Relaxed point defects in SrMnO3 (P63/mmc)

Each is one defect in a periodic cell, named by the atoms that it adds and removes. Nearby atoms may have rearranged, and its site needn't be the most stable one. Unless it was free, the lattice is the bulk crystal's, which may come from another functional.

One O vacancy (Mn24O71Sr24), relaxed in r2SCAN+U:
119
Lattice="-10.8532 0 0 5.4266 -9.3991 0 0 0 13.3979" pbc="T T T"
Mn -10.845 -0.007 0.013
Mn -5.435 -0.007 0.013
O -2.713 -6.249 0.932
O -5.353 -1.608 1.011
O -0.074 -1.608 1.011
O 1.339 -8.631 1.097
O 4.087 -8.631 1.097
O 2.713 -6.251 1.083
O -4.055 -3.977 1.132
O -1.371 -3.977 1.132
O -6.803 -3.929 1.091
O 1.377 -3.929 1.091
Sr -8.14 -1.635 1.08
O -4.089 -8.799 1.198
O -1.337 -8.799 1.198
Sr -5.418 -6.266 1.198
Sr -0.009 -6.266 1.198
Sr -2.713 -1.58 1.164
Mn -2.713 -7.841 2.068
Mn 2.713 -7.826 2.094
Mn -5.423 -3.13 2.094
Mn -0.004 -3.13 2.094
O 2.713 -9.258 3.349
O -3.967 -7.209 3.349
O -1.459 -7.209 3.349
O 1.479 -7.109 3.349
O 3.948 -7.109 3.349
Sr -8.14 -4.682 3.349
Sr -2.713 -4.708 3.349
O -5.46 -4.55 3.349
O 0.034 -4.55 3.349
O -4.182 -2.422 3.349
O -1.245 -2.422 3.349
O -6.662 -2.342 3.349
O 1.235 -2.342 3.349
Sr -5.324 -0.007 3.349
Sr -0.103 -0.007 3.349
Mn -2.713 -7.841 4.631
Mn 2.713 -7.826 4.605
Mn -5.423 -3.13 4.605
Mn -0.004 -3.13 4.605
O -4.089 -8.799 5.501
O -1.337 -8.799 5.501
Sr -5.418 -6.266 5.501
Sr -0.009 -6.266 5.501
Sr -2.713 -1.58 5.535
O 1.339 -8.631 5.602
O 4.087 -8.631 5.602
O 2.713 -6.251 5.616
O -4.055 -3.977 5.567
O -1.371 -3.977 5.567
O -6.803 -3.929 5.608
O 1.377 -3.929 5.608
Sr -8.14 -1.635 5.619
O -5.353 -1.608 5.687
O -0.074 -1.608 5.687
O -2.713 -6.249 5.767
Mn -2.713 -4.69 6.712
Mn 2.713 -4.709 6.702
Mn -10.845 -0.007 6.685
Mn -5.435 -0.007 6.685
O -5.337 -7.796 7.699
O -0.09 -7.796 7.699
O -2.713 -3.046 7.717
O -6.803 -5.479 7.788
O 1.376 -5.479 7.788
O -8.14 -3.149 7.785
O -9.509 -0.769 7.792
O -6.77 -0.769 7.792
O -4.095 -0.684 7.836
O -1.331 -0.684 7.836
Sr -2.713 -7.815 7.924
Sr 2.713 -7.825 7.89
O -4.054 -5.372 7.856
O -1.372 -5.372 7.856
Sr -5.412 -3.122 7.902
Sr -0.015 -3.122 7.902
Mn -5.418 -6.256 8.792
Mn -0.009 -6.256 8.792
Mn -8.14 -1.564 8.802
Mn -2.713 -1.527 8.797
Sr 0.005 -9.392 10.048
Sr 5.421 -9.392 10.048
O -6.644 -7.013 10.048
O -4.18 -6.971 10.048
O -1.247 -6.971 10.048
O 1.217 -7.013 10.048
O -5.464 -4.84 10.048
O 0.037 -4.84 10.048
Sr -2.713 -4.658 10.048
Sr 2.713 -4.705 10.048
O -9.378 -2.281 10.048
O -6.901 -2.281 10.048
O -3.95 -2.27 10.048
O -1.476 -2.27 10.048
O -8.14 -0.133 10.048
O -2.713 -0.105 10.048
Mn -5.418 -6.256 11.305
Mn -0.009 -6.256 11.305
Mn -8.14 -1.564 11.295
Mn -2.713 -1.527 11.3
Sr -2.713 -7.815 12.173
Sr 2.713 -7.825 12.207
O -4.054 -5.372 12.241
O -1.372 -5.372 12.241
Sr -5.412 -3.122 12.195
Sr -0.015 -3.122 12.195
O -6.803 -5.479 12.309
O 1.376 -5.479 12.309
O -8.14 -3.149 12.312
O -9.509 -0.769 12.305
O -6.77 -0.769 12.305
O -4.095 -0.684 12.261
O -1.331 -0.684 12.261
O -5.337 -7.796 12.398
O -0.09 -7.796 12.398
O -2.713 -3.046 12.38
Mn -2.713 -4.69 13.385
Mn 2.713 -4.709 13.395
